Relaxed surfaces of LiAl2AsS2 (I-4m2)

Miller indices refer to the conventional cell with roughly a = 3.8 Å, c = 16.9 Å. A slab's termination, or an adsorbate's site, needn't be the most stable one. Unless it was free, the lattice is the bulk crystal's, which may come from another functional.

A (001) slab (8 Al, 4 As, 4 Li and 8 S atoms), relaxed in r2SCAN:
24
Lattice="5.4293 0 0 0 5.4293 0 0 0 30.9598" pbc="T T F"
Li 0 0 7.557
S 1.442 1.442 8.502
S 3.987 3.987 8.502
Al 2.715 0 9.793
Al 0 2.715 9.793
As 4.078 1.351 11.255
As 1.351 4.078 11.255
Al 0 0 12.723
Al 2.715 2.715 12.707
S 1.36 1.36 13.998
S 4.069 4.069 13.998
Li 2.715 0 15.48
Li 0 2.715 15.48
S 4.075 1.354 16.962
S 1.354 4.075 16.962
Al 2.715 2.715 18.237
Al 0 0 18.253
As 1.364 1.364 19.705
As 4.066 4.066 19.705
Al 2.715 0 21.167
Al 0 2.715 21.167
S 4.157 1.273 22.457
S 1.273 4.157 22.457
Li 2.715 2.715 23.403

A (001) slab (4 Al, 2 As, 2 Li and 4 S atoms), relaxed in r2SCAN with the first 6 atoms held:
12
Lattice="3.8391 0 0 0 3.8391 0 0 0 29.4774" pbc="T T F"
Al 0 0 11.233
S 0 1.92 12.515
Li 1.92 1.92 13.998
S 1.92 0 15.48
Al 0 0 16.762
As 0 1.92 18.222
S 0 1.92 7.042
Al 1.92 1.92 8.231
As 1.92 0 9.791
Al 1.92 1.92 19.665
S 1.92 0 21.002
Li 0 0 22.369

A (116) slab (12 Al, 6 As, 6 Li and 12 S atoms), relaxed in r2SCAN:
36
Lattice="5.4293 0 0 0 11.7356 0 0 0 23.9358" pbc="T T F"
As 1.254 8.272 6.743
S 1.656 0.237 7.004
S 1.21 4.32 7.121
Li 2.615 2.315 7.251
Al 2.228 6.262 7.511
Al 2.566 10.125 7.55
Li 0.154 0.421 8.851
Al 0.12 8.272 8.921
Al 5.385 4.248 9.022
As 4.099 6.297 9.004
S 4.095 2.388 9.116
S 4.231 10.125 9.063
S 1.406 8.253 10.865
S 1.388 0.536 11.032
Al 2.73 2.401 10.971
As 1.384 4.42 10.977
Al 2.77 6.415 11.041
Li 2.788 10.266 11.058
Al 0.056 0.534 12.895
S 4.103 6.413 12.903
Li 0.073 8.419 12.878
As 4.099 2.529 12.959
Al 0.016 4.548 12.965
S 4.121 10.432 13.071
S 1.381 4.561 14.819
As 1.385 0.653 14.932
Al 2.671 2.701 14.914
S 1.516 8.56 14.873
Al 2.835 10.413 15.015
Li 2.869 6.528 15.085
Al 4.942 0.687 16.425
Al 5.28 8.56 16.386
Li 5.33 4.634 16.685
S 3.924 2.63 16.815
S 4.371 6.712 16.931
As 3.969 10.413 17.193
